Relaxed structures from a DFT study of P substituting for W at the (114)[1-10] symmetric tilt grain boundary in C11b WSi2

They can include metastable forms and reference structures, such as a clean host or a free molecule. Learned potentials proposed many of the starting structures, and made any amorphous part.

A periodic cell (PSi96W47), relaxed in r2SCAN with the first 24 atoms held:
144
Lattice="6.8128 -5.9878 0 6.8128 5.9878 0 0 0 24.0096" pbc="T T T"
Si 7.663 -3.423 0.211
Si 5.392 2.565 0.211
Si 9.934 2.565 0.211
W 2.41 -1.005 0.593
W 6.952 -1.005 0.593
W 11.494 -1.005 0.593
Si 2.732 1.498 1.086
Si 7.274 1.498 1.086
Si 11.815 1.498 1.086
Si 4.811 -1.777 1.706
Si 9.353 -1.777 1.706
Si 7.082 4.211 1.706
Si 1.899 0.114 22.129
Si 6.441 0.114 22.129
Si 10.982 0.114 22.129
Si 6.487 -2.533 22.416
Si 4.215 3.455 22.416
Si 8.757 3.455 22.416
W 6.388 -5.093 22.952
W 4.117 0.895 22.952
W 8.659 0.895 22.952
Si 4.546 -1.522 23.356
Si 9.088 -1.522 23.356
Si 6.817 4.466 23.356
W 7.199 -5.242 2.116
W 4.927 0.748 2.117
W 9.468 0.746 2.115
Si 7.1 -2.684 2.59
Si 4.829 3.302 2.589
Si 9.37 3.303 2.589
Si 2.611 -0.101 3.068
Si 7.152 -0.1 3.069
Si 11.696 -0.102 3.066
W 4.861 -3.526 3.565
W 9.403 -3.525 3.572
W 7.131 2.462 3.574
Si 4.87 -0.94 4.095
Si 9.415 -0.94 4.095
Si 7.144 5.049 4.096
Si 7.132 -4.374 4.541
Si 4.861 1.608 4.545
Si 9.405 1.611 4.539
W 2.603 -1.809 5.055
W 7.137 -1.804 5.059
W 4.872 4.171 5.06
Si 11.679 0.742 5.541
Si 2.586 0.757 5.554
Si 7.138 0.754 5.559
Si 4.862 -2.657 6.03
Si 9.404 -2.655 6.031
Si 7.138 3.332 6.034
W 0.326 -0.089 6.525
W 9.406 -0.091 6.523
W 4.856 -0.084 6.554
Si 7.125 -3.499 7.043
Si 9.406 2.48 7.036
Si 4.87 2.492 7.053
Si 2.573 -0.931 7.517
Si 7.127 -0.93 7.525
Si 11.68 -0.941 7.53
W 2.556 1.643 8.034
W 11.689 1.606 7.983
W 7.15 1.613 8.055
Si 4.824 -1.817 8.485
Si 9.4 -1.777 8.51
Si 7.122 4.229 8.528
Si 4.819 0.809 8.945
Si 7.151 -5.224 8.98
Si 9.48 0.753 8.953
W 7.057 -2.586 9.531
W 4.845 3.33 9.463
W 9.393 3.335 9.493
Si 11.736 -0.157 10.112
Si 2.592 -0.139 10.064
Si 7.338 -0.05 10.054
Si 4.796 -3.614 10.326
Si 9.489 -3.46 10.45
Si 7.126 2.531 10.433
W 9.522 -0.924 10.933
W 7.212 5.093 10.954
P 5.695 -1.199 11.26
Si 4.472 1.079 11.31
Si 6.837 -4.442 11.367
Si 9.085 1.504 11.373
Si 3.784 -2.357 12.011
Si 8.296 -2.593 12.248
Si 5.901 3.377 12.2
W 11.258 1.077 12.548
W 2.163 0.977 12.599
W 6.596 0.952 12.611
Si 1.861 -1.516 13.089
Si 10.918 -1.461 13.085
Si 6.444 -1.563 13.313
Si 6.557 -4.201 13.732
Si 4.3 1.792 13.659
Si 8.815 1.813 13.678
W 8.708 -0.739 14.13
W 6.442 5.25 14.101
W 4.211 -0.728 14.197
Si 4.255 -3.279 14.582
Si 8.827 -3.32 14.628
Si 6.527 2.695 14.604
Si 1.947 0.101 15.083
Si 6.474 0.123 15.131
Si 11.034 0.114 15.072
W 6.515 -2.48 15.625
W 4.233 3.538 15.575
W 8.766 3.527 15.559
Si 6.488 -5.048 16.111
Si 4.221 0.962 16.112
Si 8.766 0.951 16.105
Si 4.22 -1.604 16.572
Si 8.771 -1.607 16.568
Si 6.495 4.38 16.551
W 8.758 -4.181 17.078
W 6.492 1.819 17.072
W 11.026 1.814 17.062
Si 1.945 -0.756 17.574
Si 6.488 -0.752 17.591
Si 11.029 -0.752 17.57
Si 6.487 -3.338 18.076
Si 4.214 2.661 18.053
Si 8.761 2.661 18.052
W 4.211 0.085 18.547
W 8.756 0.088 18.541
W 13.295 0.084 18.535
Si 4.209 -2.488 19.072
Si 8.753 -2.488 19.073
Si 6.48 3.501 19.07
Si 11.024 0.924 19.549
Si 1.942 0.923 19.553
Si 6.483 0.926 19.553
W 1.933 -1.627 20.035
W 6.476 -1.628 20.041
W 11.018 -1.625 20.035
Si 6.489 -4.225 20.53
Si 4.219 1.767 20.527
Si 8.761 1.766 20.526
Si 4.185 -0.765 20.987
Si 8.729 -0.764 20.985
Si 6.457 5.222 20.985
W 4.238 -3.346 21.503
W 8.78 -3.346 21.505
W 6.509 2.642 21.504

A periodic cell (PSi96W47), relaxed in r2SCAN with the first 24 atoms held:
144
Lattice="6.8128 -5.9878 0 6.8128 5.9878 0 0 0 24.0096" pbc="T T T"
Si 7.663 -3.423 0.211
Si 5.392 2.565 0.211
Si 9.934 2.565 0.211
W 2.41 -1.005 0.593
W 6.952 -1.005 0.593
W 11.494 -1.005 0.593
Si 2.732 1.498 1.086
Si 7.274 1.498 1.086
Si 11.815 1.498 1.086
Si 4.811 -1.777 1.706
Si 9.353 -1.777 1.706
Si 7.082 4.211 1.706
Si 1.899 0.114 22.129
Si 6.441 0.114 22.129
Si 10.982 0.114 22.129
Si 6.487 -2.533 22.416
Si 4.215 3.455 22.416
Si 8.757 3.455 22.416
W 6.388 -5.093 22.952
W 4.117 0.895 22.952
W 8.659 0.895 22.952
Si 4.546 -1.522 23.356
Si 9.088 -1.522 23.356
Si 6.817 4.466 23.356
W 7.215 -5.239 2.114
W 4.946 0.748 2.114
W 9.486 0.747 2.116
Si 7.113 -2.683 2.592
Si 4.844 3.305 2.589
Si 9.384 3.3 2.584
Si 2.632 -0.103 3.065
Si 7.174 -0.102 3.071
Si 11.715 -0.1 3.07
W 4.883 -3.526 3.569
W 9.427 -3.527 3.564
W 7.156 2.461 3.567
Si 4.903 -0.942 4.095
Si 9.443 -0.942 4.096
Si 7.172 5.049 4.094
Si 7.163 -4.375 4.543
Si 4.895 1.609 4.539
Si 9.433 1.606 4.543
W 2.636 -1.817 5.046
W 7.176 -1.81 5.062
W 4.907 4.178 5.056
Si 2.635 0.757 5.541
Si 7.175 0.749 5.561
Si 11.716 0.753 5.56
Si 4.908 -2.666 6.037
Si 9.447 -2.66 6.027
Si 7.177 3.325 6.029
W 0.373 -0.084 6.521
W 4.91 -0.091 6.527
W 9.448 -0.094 6.53
Si 4.921 2.487 7.036
Si 9.452 2.464 7.048
Si 7.178 -3.501 7.057
Si 2.642 -0.968 7.456
Si 7.179 -0.931 7.549
Si 11.727 -0.914 7.526
W 2.651 1.614 8.005
W 7.186 1.616 8.033
W 11.728 1.617 8.039
Si 4.913 -1.792 8.519
Si 9.432 -1.785 8.511
Si 7.179 4.222 8.496
Si 7.19 -5.205 8.984
Si 9.479 0.728 8.979
Si 4.948 0.772 8.95
W 7.147 -2.651 9.51
W 9.426 3.313 9.463
W 4.916 3.369 9.457
Si 2.67 -0.207 9.807
Si 7.204 -0.134 10.153
Si 11.768 -0.118 10.164
Si 4.898 -3.476 10.445
Si 9.476 -3.452 10.375
Si 7.184 2.555 10.425
W 9.54 -0.972 10.947
W 7.345 5.123 10.929
W 4.91 -0.858 10.974
Si 9.064 1.434 11.345
Si 4.78 1.685 11.272
Si 6.812 -4.5 11.46
P 2.914 0.362 12.06
Si 3.616 -2.596 12.213
Si 8.169 -2.643 12.189
Si 6.106 3.511 12.278
W 6.67 1.048 12.647
W 11.145 1.026 12.652
Si 10.901 -1.508 13.089
Si 6.349 -1.443 13.089
Si 8.563 4.425 13.172
Si 4.263 1.808 13.645
Si 8.801 1.81 13.711
Si 6.474 -4.21 13.763
W 8.667 -0.759 14.105
W 4.103 -0.717 14.092
W 6.382 5.228 14.152
Si 4.221 -3.298 14.617
Si 8.733 -3.318 14.596
Si 6.497 2.67 14.633
Si 1.861 0.145 15.064
Si 6.45 0.112 15.097
Si 10.966 0.108 15.095
W 6.441 -2.441 15.573
W 4.177 3.523 15.567
W 8.737 3.53 15.615
Si 6.429 -5.048 16.144
Si 4.16 0.952 16.101
Si 8.719 0.951 16.107
Si 8.729 -1.616 16.543
Si 4.169 -1.607 16.582
Si 6.451 4.373 16.574
W 8.708 -4.171 17.078
W 6.444 1.807 17.079
W 10.988 1.812 17.084
Si 6.45 -0.751 17.579
Si 10.992 -0.759 17.575
Si 1.904 -0.74 17.567
Si 6.444 -3.326 18.062
Si 4.183 2.66 18.052
Si 8.723 2.657 18.065
W 4.179 0.091 18.541
W 8.723 0.081 18.534
W 13.261 0.083 18.553
Si 4.181 -2.485 19.076
Si 8.724 -2.488 19.071
Si 6.453 3.5 19.075
Si 1.914 0.927 19.555
Si 6.458 0.923 19.555
Si 11 0.923 19.556
W 1.913 -1.627 20.04
W 6.455 -1.627 20.037
W 10.996 -1.627 20.036
Si 6.472 -4.221 20.529
Si 4.2 1.768 20.527
Si 8.744 1.765 20.527
Si 4.171 -0.764 20.987
Si 8.714 -0.767 20.986
Si 6.442 5.22 20.99
W 4.226 -3.347 21.508
W 8.769 -3.346 21.508
W 6.498 2.64 21.508

A periodic cell (PSi96W47), relaxed in r2SCAN with the first 24 atoms held:
144
Lattice="6.8128 -5.9878 0 6.8128 5.9878 0 0 0 24.0096" pbc="T T T"
Si 7.663 -3.423 0.211
Si 5.392 2.565 0.211
Si 9.934 2.565 0.211
W 2.41 -1.005 0.593
W 6.952 -1.005 0.593
W 11.494 -1.005 0.593
Si 2.732 1.498 1.086
Si 7.274 1.498 1.086
Si 11.815 1.498 1.086
Si 4.811 -1.777 1.706
Si 9.353 -1.777 1.706
Si 7.082 4.211 1.706
Si 1.899 0.114 22.129
Si 6.441 0.114 22.129
Si 10.982 0.114 22.129
Si 6.487 -2.533 22.416
Si 4.215 3.455 22.416
Si 8.757 3.455 22.416
W 6.388 -5.093 22.952
W 4.117 0.895 22.952
W 8.659 0.895 22.952
Si 4.546 -1.522 23.356
Si 9.088 -1.522 23.356
Si 6.817 4.466 23.356
W 7.208 -5.242 2.111
W 4.937 0.746 2.112
W 9.479 0.746 2.111
Si 7.107 -2.686 2.589
Si 4.837 3.302 2.59
Si 9.379 3.302 2.591
Si 2.622 -0.104 3.069
Si 7.163 -0.103 3.07
Si 11.706 -0.104 3.069
W 4.874 -3.529 3.563
W 9.416 -3.53 3.562
W 7.145 2.459 3.565
Si 4.888 -0.943 4.095
Si 9.431 -0.944 4.092
Si 7.16 5.043 4.096
Si 7.15 -4.383 4.539
Si 4.879 1.606 4.541
Si 9.421 1.608 4.541
W 2.619 -1.814 5.056
W 7.162 -1.814 5.053
W 4.89 4.172 5.054
Si 2.615 0.743 5.552
Si 7.157 0.749 5.555
Si 11.698 0.747 5.551
Si 4.887 -2.664 6.03
Si 9.431 -2.672 6.023
Si 7.159 3.32 6.034
W 0.348 -0.097 6.525
W 4.889 -0.093 6.523
W 9.43 -0.097 6.517
Si 7.158 -3.524 7.032
Si 4.891 2.474 7.048
Si 9.431 2.478 7.049
Si 2.617 -0.938 7.538
Si 7.154 -0.935 7.522
Si 11.703 -0.937 7.524
W 2.619 1.609 8.014
W 7.163 1.613 8.024
W 11.71 1.614 8.003
Si 4.874 -1.779 8.506
Si 9.417 -1.797 8.464
Si 7.145 4.2 8.513
Si 7.185 -5.238 8.967
Si 4.911 0.749 8.972
Si 9.459 0.751 8.956
W 7.117 -2.669 9.481
W 4.862 3.322 9.487
W 9.389 3.325 9.484
Si 7.192 -0.118 10.091
Si 11.727 -0.129 10.073
Si 2.645 -0.139 10.159
Si 4.841 -3.473 10.389
Si 9.454 -3.499 10.362
Si 7.152 2.504 10.427
W 9.528 -0.95 10.873
W 4.985 -0.917 10.938
W 7.227 5.059 10.95
Si 6.72 -4.569 11.339
Si 4.518 1.493 11.382
Si 9.104 1.483 11.354
Si 8.001 -2.668 11.921
Si 3.704 -2.566 12.237
Si 5.901 3.411 12.216
W 11.266 1.02 12.582
W 2.058 1.062 12.635
W 6.622 0.956 12.675
Si 6.246 -1.584 13.118
Si 1.826 -1.491 13.104
P 8.424 -0.76 13.057
Si 10.842 -1.457 13.159
Si 6.562 -4.186 13.73
Si 4.243 1.785 13.734
Si 8.839 1.664 13.768
W 4.13 -0.733 14.136
W 6.454 5.256 14.115
Si 4.24 -3.3 14.607
Si 8.766 -3.235 14.632
Si 6.516 2.688 14.599
Si 1.917 0.126 15.09
Si 6.457 0.089 15.13
Si 11.005 0.103 15.08
W 6.466 -2.463 15.616
W 4.194 3.549 15.584
W 8.753 3.514 15.579
Si 6.466 -5.047 16.109
Si 4.192 0.948 16.119
Si 8.748 0.954 16.123
Si 8.734 -1.607 16.526
Si 4.195 -1.595 16.565
Si 6.479 4.39 16.552
W 8.738 -4.188 17.092
W 6.456 1.815 17.074
W 11.018 1.819 17.072
Si 6.458 -0.757 17.591
Si 1.925 -0.75 17.573
Si 11.015 -0.75 17.576
Si 8.741 2.663 18.043
Si 6.475 -3.328 18.067
Si 4.186 2.664 18.063
W 8.737 0.09 18.529
W 13.279 0.086 18.545
W 4.193 0.086 18.551
Si 4.197 -2.483 19.072
Si 8.738 -2.476 19.058
Si 6.465 3.506 19.07
Si 1.928 0.926 19.554
Si 6.465 0.927 19.556
Si 11.016 0.928 19.553
W 1.923 -1.63 20.034
W 6.468 -1.624 20.047
W 11.004 -1.623 20.043
Si 6.482 -4.221 20.529
Si 4.208 1.769 20.529
Si 8.752 1.767 20.523
Si 4.178 -0.765 20.988
Si 8.721 -0.765 20.986
Si 6.45 5.223 20.986
W 4.232 -3.346 21.504
W 8.774 -3.345 21.505
W 6.505 2.642 21.503

A periodic cell (PSi96W47), relaxed in r2SCAN with the first 24 atoms held:
144
Lattice="6.8128 -5.9878 0 6.8128 5.9878 0 0 0 24.0096" pbc="T T T"
Si 7.663 -3.423 0.211
Si 5.392 2.565 0.211
Si 9.934 2.565 0.211
W 2.41 -1.005 0.593
W 6.952 -1.005 0.593
W 11.494 -1.005 0.593
Si 2.732 1.498 1.086
Si 7.274 1.498 1.086
Si 11.815 1.498 1.086
Si 4.811 -1.777 1.706
Si 9.353 -1.777 1.706
Si 7.082 4.211 1.706
Si 1.899 0.114 22.129
Si 6.441 0.114 22.129
Si 10.982 0.114 22.129
Si 6.487 -2.533 22.416
Si 4.215 3.455 22.416
Si 8.757 3.455 22.416
W 6.388 -5.093 22.952
W 4.117 0.895 22.952
W 8.659 0.895 22.952
Si 4.546 -1.522 23.356
Si 9.088 -1.522 23.356
Si 6.817 4.466 23.356
W 7.217 -5.243 2.112
W 4.946 0.744 2.115
W 9.489 0.745 2.114
Si 7.115 -2.686 2.586
Si 4.843 3.3 2.588
Si 9.385 3.3 2.588
Si 2.632 -0.107 3.065
Si 7.176 -0.107 3.066
Si 11.718 -0.104 3.068
W 4.888 -3.531 3.565
W 9.426 -3.534 3.558
W 7.157 2.45 3.566
Si 4.899 -0.947 4.092
Si 9.454 -0.945 4.09
Si 7.174 5.036 4.089
Si 7.166 -4.378 4.546
Si 4.893 1.603 4.54
Si 9.438 1.602 4.538
W 4.904 4.164 5.049
W 2.639 -1.827 5.051
W 7.185 -1.815 5.053
Si 2.63 0.741 5.544
Si 7.174 0.734 5.565
Si 11.726 0.747 5.561
Si 4.919 -2.67 6.032
Si 9.463 -2.673 6.023
Si 7.174 3.307 6.021
W 0.36 -0.116 6.503
W 4.899 -0.105 6.535
W 9.47 -0.09 6.531
Si 7.221 -3.526 7.031
Si 4.91 2.471 7.048
Si 9.44 2.466 7.037
Si 7.199 -0.956 7.524
Si 11.701 -0.953 7.528
Si 2.608 -0.946 7.517
W 2.639 1.601 8.018
W 7.179 1.579 8.017
W 4.972 -4.344 8.072
Si 4.774 -1.785 8.479
Si 9.372 -1.817 8.518
Si 7.131 4.177 8.482
Si 7.255 -5.298 8.923
Si 4.958 0.727 8.978
Si 9.441 0.728 8.969
W 9.373 3.293 9.447
W 4.867 3.301 9.469
P 6.472 -2.96 9.897
Si 11.776 -0.209 10.094
Si 2.694 -0.141 10.15
Si 7.27 -0.148 10.219
Si 9.37 -3.433 10.371
Si 7.115 2.49 10.394
Si 4.494 -3.71 10.531
W 5.039 -1.029 10.901
W 9.575 -0.927 10.945
W 7.29 5.039 10.894
Si 4.45 1.421 11.322
Si 8.976 1.448 11.382
Si 6.54 -4.703 11.503
Si 5.932 3.44 12.172
Si 8.339 -2.512 12.311
Si 3.703 -2.514 12.352
W 1.979 1.06 12.617
W 6.521 1.04 12.662
W 11.051 1.017 12.7
Si 1.792 -1.473 13.094
Si 6.393 -1.478 13.096
Si 10.891 -1.498 13.13
Si 4.195 1.803 13.691
Si 8.725 1.822 13.718
Si 6.469 -4.165 13.758
W 4.151 -0.716 14.121
W 8.682 -0.708 14.14
W 6.398 5.276 14.092
Si 8.743 -3.287 14.636
Si 6.456 2.714 14.619
Si 4.189 -3.289 14.665
Si 1.904 0.124 15.082
Si 6.446 0.126 15.105
Si 10.981 0.112 15.133
W 6.448 -2.441 15.588
W 4.175 3.544 15.587
W 8.712 3.553 15.592
Si 6.444 -5.031 16.123
Si 4.175 0.967 16.111
Si 8.712 0.97 16.122
Si 4.176 -1.587 16.564
Si 8.719 -1.591 16.57
Si 6.449 4.395 16.557
W 8.715 -4.165 17.079
W 6.442 1.826 17.082
W 10.987 1.824 17.093
Si 1.907 -0.741 17.577
Si 6.449 -0.74 17.583
Si 10.991 -0.746 17.587
Si 6.451 -3.318 18.063
Si 4.178 2.668 18.061
Si 8.719 2.673 18.061
W 4.18 0.095 18.543
W 8.722 0.095 18.547
W 13.263 0.095 18.544
Si 4.182 -2.478 19.077
Si 8.724 -2.48 19.075
Si 6.453 3.51 19.073
Si 1.916 0.931 19.555
Si 6.457 0.933 19.556
Si 10.999 0.93 19.561
W 1.912 -1.62 20.04
W 6.455 -1.62 20.039
W 10.996 -1.621 20.041
Si 6.473 -4.217 20.528
Si 4.201 1.77 20.528
Si 8.742 1.771 20.529
Si 4.171 -0.761 20.987
Si 8.712 -0.762 20.988
Si 6.442 5.226 20.988
W 4.227 -3.343 21.509
W 8.768 -3.343 21.507
W 6.497 2.645 21.507

A periodic cell (PSi96W47), relaxed in r2SCAN with the first 24 atoms held:
144
Lattice="6.8128 -5.9878 0 6.8128 5.9878 0 0 0 24.0096" pbc="T T T"
Si 7.663 -3.423 0.211
Si 5.392 2.565 0.211
Si 9.934 2.565 0.211
W 2.41 -1.005 0.593
W 6.952 -1.005 0.593
W 11.494 -1.005 0.593
Si 2.732 1.498 1.086
Si 7.274 1.498 1.086
Si 11.815 1.498 1.086
Si 4.811 -1.777 1.706
Si 9.353 -1.777 1.706
Si 7.082 4.211 1.706
Si 1.899 0.114 22.129
Si 6.441 0.114 22.129
Si 10.982 0.114 22.129
Si 6.487 -2.533 22.416
Si 4.215 3.455 22.416
Si 8.757 3.455 22.416
W 6.388 -5.093 22.952
W 4.117 0.895 22.952
W 8.659 0.895 22.952
Si 4.546 -1.522 23.356
Si 9.088 -1.522 23.356
Si 6.817 4.466 23.356
W 7.211 -5.233 2.111
W 4.94 0.754 2.111
W 9.481 0.755 2.112
Si 7.11 -2.675 2.594
Si 4.839 3.313 2.593
Si 9.381 3.312 2.592
Si 2.625 -0.09 3.072
Si 7.167 -0.091 3.072
Si 11.709 -0.09 3.073
W 4.877 -3.514 3.568
W 9.419 -3.513 3.567
W 7.148 2.474 3.566
Si 4.893 -0.926 4.097
Si 9.434 -0.925 4.1
Si 7.164 5.063 4.096
Si 7.153 -4.36 4.546
Si 4.883 1.627 4.545
Si 9.425 1.627 4.546
W 2.625 -1.792 5.053
W 7.166 -1.792 5.058
W 4.895 4.197 5.055
Si 2.621 0.774 5.556
Si 7.161 0.774 5.557
Si 11.702 0.774 5.561
Si 4.891 -2.638 6.037
Si 9.434 -2.636 6.038
Si 7.164 3.351 6.034
W 0.353 -0.063 6.523
W 4.895 -0.064 6.525
W 9.435 -0.064 6.533
Si 7.166 -3.477 7.056
Si 4.896 2.517 7.052
Si 9.438 2.512 7.053
Si 2.623 -0.903 7.523
Si 7.165 -0.903 7.531
Si 11.705 -0.899 7.534
W 7.168 1.65 8.012
W 2.624 1.653 8.014
W 11.71 1.65 8.026
Si 4.891 -1.743 8.514
Si 9.433 -1.74 8.527
Si 7.165 4.245 8.511
Si 7.18 -5.199 8.958
Si 4.905 0.803 8.96
Si 9.445 0.799 8.979
W 7.147 -2.617 9.511
W 4.883 3.382 9.479
W 9.425 3.374 9.478
Si 2.634 -0.097 10.052
Si 7.161 -0.091 10.065
Si 11.711 -0.1 10.107
Si 4.898 -3.423 10.414
Si 9.469 -3.432 10.406
Si 7.186 2.556 10.397
W 4.919 -0.834 10.934
W 7.227 5.12 10.943
W 9.453 -0.85 10.974
Si 6.887 -4.444 11.316
Si 4.674 1.603 11.335
Si 9.198 1.601 11.36
Si 8.214 -2.595 12.21
Si 3.758 -2.563 12.255
Si 6.048 3.423 12.269
W 2.354 0.954 12.492
W 6.922 1.013 12.48
W 11.394 1.028 12.573
Si 10.9 -1.475 13.036
Si 6.29 -1.393 12.998
Si 1.793 -1.515 13.053
Si 6.723 -4.34 13.667
Si 4.462 1.672 13.694
Si 8.958 1.703 13.752
W 4.107 -0.814 14.129
W 8.61 -0.882 14.183
W 6.388 5.182 14.165
Si 9.086 -3.436 14.42
Si 4.337 -3.297 14.641
Si 6.603 2.631 14.58
Si 6.396 0.074 15.015
Si 1.901 0.045 15.063
Si 10.973 0.072 15.056
P 7.147 -2.759 15.339
W 4.254 3.48 15.566
W 8.761 3.497 15.58
Si 4.188 0.894 16.108
Si 8.704 0.899 16.109
Si 6.407 -5.153 16.154
Si 4.287 -1.675 16.548
Si 8.895 -1.614 16.613
Si 6.507 4.332 16.57
W 8.692 -4.167 17.019
W 6.459 1.769 17.057
W 10.999 1.772 17.069
Si 1.945 -0.79 17.567
Si 6.447 -0.777 17.571
Si 11.047 -0.782 17.583
Si 4.2 2.639 18.045
Si 8.737 2.648 18.042
Si 6.42 -3.366 18.072
W 4.176 0.078 18.531
W 8.75 0.067 18.53
W 13.284 0.051 18.559
Si 4.175 -2.506 19.078
Si 8.722 -2.505 19.07
Si 6.468 3.474 19.072
Si 1.917 0.914 19.541
Si 6.469 0.905 19.534
Si 11.015 0.909 19.563
W 1.922 -1.641 20.035
W 6.457 -1.636 20.03
W 11.004 -1.645 20.032
Si 6.478 -4.226 20.524
Si 4.206 1.756 20.526
Si 8.749 1.758 20.527
Si 4.168 -0.773 20.991
Si 8.723 -0.775 20.99
Si 6.447 5.208 20.992
W 4.233 -3.354 21.51
W 8.772 -3.352 21.5
W 6.502 2.631 21.496

A slab (PSi96W47), relaxed in r2SCAN with the first 24 atoms held:
144
Lattice="6.8128 -5.9878 0 6.8128 5.9878 0 0 0 37.21" pbc="T T F"
Si 1.984 0.124 16.901
Si 6.526 0.124 16.901
Si 11.068 0.124 16.901
Si 6.538 -2.527 17.208
Si 4.267 3.461 17.208
Si 8.809 3.461 17.208
W 6.48 -5.102 17.763
W 4.209 0.886 17.763
W 8.751 0.886 17.763
Si 4.564 -1.54 18.155
Si 9.106 -1.54 18.155
Si 6.835 4.448 18.155
Si 7.688 -3.392 19.041
Si 5.416 2.596 19.041
Si 9.958 2.596 19.041
W 2.389 -0.975 19.374
W 6.931 -0.975 19.374
W 11.473 -0.975 19.374
Si 2.749 1.519 19.88
Si 7.291 1.519 19.88
Si 11.833 1.519 19.88
Si 4.812 -1.76 20.519
Si 9.355 -1.76 20.519
Si 7.083 4.228 20.519
Si 6.554 -5.512 6.497
Si 4.283 0.476 6.497
Si 8.824 0.476 6.497
W 2.011 0.801 7.522
W 6.553 0.801 7.522
W 11.095 0.801 7.522
Si 1.989 -1.67 7.927
Si 6.531 -1.67 7.927
Si 11.073 -1.67 7.927
Si 6.546 -4.018 8.268
Si 4.276 1.97 8.268
Si 8.817 1.97 8.268
W 4.268 -0.77 8.923
W 8.81 -0.77 8.923
W 6.539 5.218 8.923
Si 4.272 -3.314 9.294
Si 8.814 -3.314 9.294
Si 6.543 2.674 9.294
Si 1.999 0.068 9.887
Si 6.541 0.068 9.887
Si 11.083 0.068 9.887
W 6.542 -2.485 10.414
W 4.271 3.503 10.414
W 8.813 3.503 10.414
Si 6.541 -5.044 10.833
Si 4.27 0.944 10.833
Si 8.812 0.944 10.833
Si 4.27 -1.641 11.351
Si 8.812 -1.641 11.351
Si 6.541 4.347 11.351
W 8.813 -4.192 11.864
W 6.542 1.796 11.864
W 11.084 1.796 11.864
Si 1.999 -0.77 12.36
Si 6.541 -0.769 12.36
Si 11.083 -0.769 12.36
Si 6.542 -3.347 12.845
Si 4.271 2.64 12.845
Si 8.813 2.641 12.845
W 4.27 0.079 13.333
W 8.812 0.079 13.333
W 13.354 0.079 13.333
Si 4.269 -2.494 13.857
Si 8.811 -2.494 13.858
Si 6.54 3.494 13.857
Si 2 0.923 14.329
Si 6.542 0.923 14.329
Si 11.084 0.923 14.329
W 1.998 -1.63 14.84
W 6.54 -1.629 14.84
W 11.082 -1.629 14.84
Si 6.549 -4.224 15.323
Si 4.278 1.764 15.323
Si 8.82 1.764 15.323
Si 4.258 -0.766 15.773
Si 8.8 -0.766 15.773
Si 6.529 5.222 15.773
W 4.295 -3.346 16.299
W 8.837 -3.346 16.299
W 6.566 2.642 16.298
W 7.212 -5.217 20.926
W 4.939 0.77 20.923
W 9.48 0.77 20.925
Si 7.104 -2.658 21.407
Si 4.833 3.33 21.405
Si 9.374 3.33 21.405
Si 2.625 -0.073 21.882
Si 7.166 -0.075 21.882
Si 11.708 -0.075 21.878
W 4.87 -3.502 22.371
W 9.412 -3.499 22.376
W 7.142 2.487 22.372
Si 4.887 -0.911 22.917
Si 9.431 -0.913 22.918
Si 7.158 5.077 22.916
Si 7.148 -4.352 23.367
Si 4.876 1.634 23.36
Si 9.417 1.633 23.362
W 2.621 -1.783 23.859
W 7.162 -1.783 23.866
W 4.891 4.203 23.854
Si 2.607 0.777 24.382
Si 7.156 0.778 24.381
Si 11.696 0.774 24.376
Si 4.891 -2.631 24.835
Si 7.158 3.354 24.844
Si 9.427 -2.637 24.853
W 0.336 -0.061 25.348
W 4.881 -0.057 25.354
W 9.43 -0.069 25.351
Si 4.894 2.515 25.839
Si 9.435 2.496 25.848
Si 7.155 -3.487 25.873
Si 2.605 -0.906 26.376
Si 7.158 -0.889 26.383
Si 11.691 -0.911 26.355
W 2.626 1.638 26.834
W 11.702 1.647 26.81
W 7.181 1.659 26.82
Si 4.841 -1.811 27.288
Si 9.396 -1.8 27.348
Si 7.172 4.212 27.332
Si 4.919 0.882 27.798
Si 7.146 -5.164 27.885
Si 9.447 0.8 27.871
W 7.073 -2.587 28.285
W 4.884 3.377 28.265
W 9.419 3.356 28.272
Si 2.425 0.028 28.908
Si 11.726 0.003 28.896
Si 7.346 0.048 28.994
Si 4.818 -3.58 29.308
Si 6.871 2.376 29.343
P 5.184 -0.814 29.417
Si 2.918 2.353 29.378
W 9.473 -1.062 29.719
W 7.165 4.907 29.713
Si 7.952 -2.711 30.652
Si 11.732 -1.482 30.73
Si 8.622 3.136 30.692
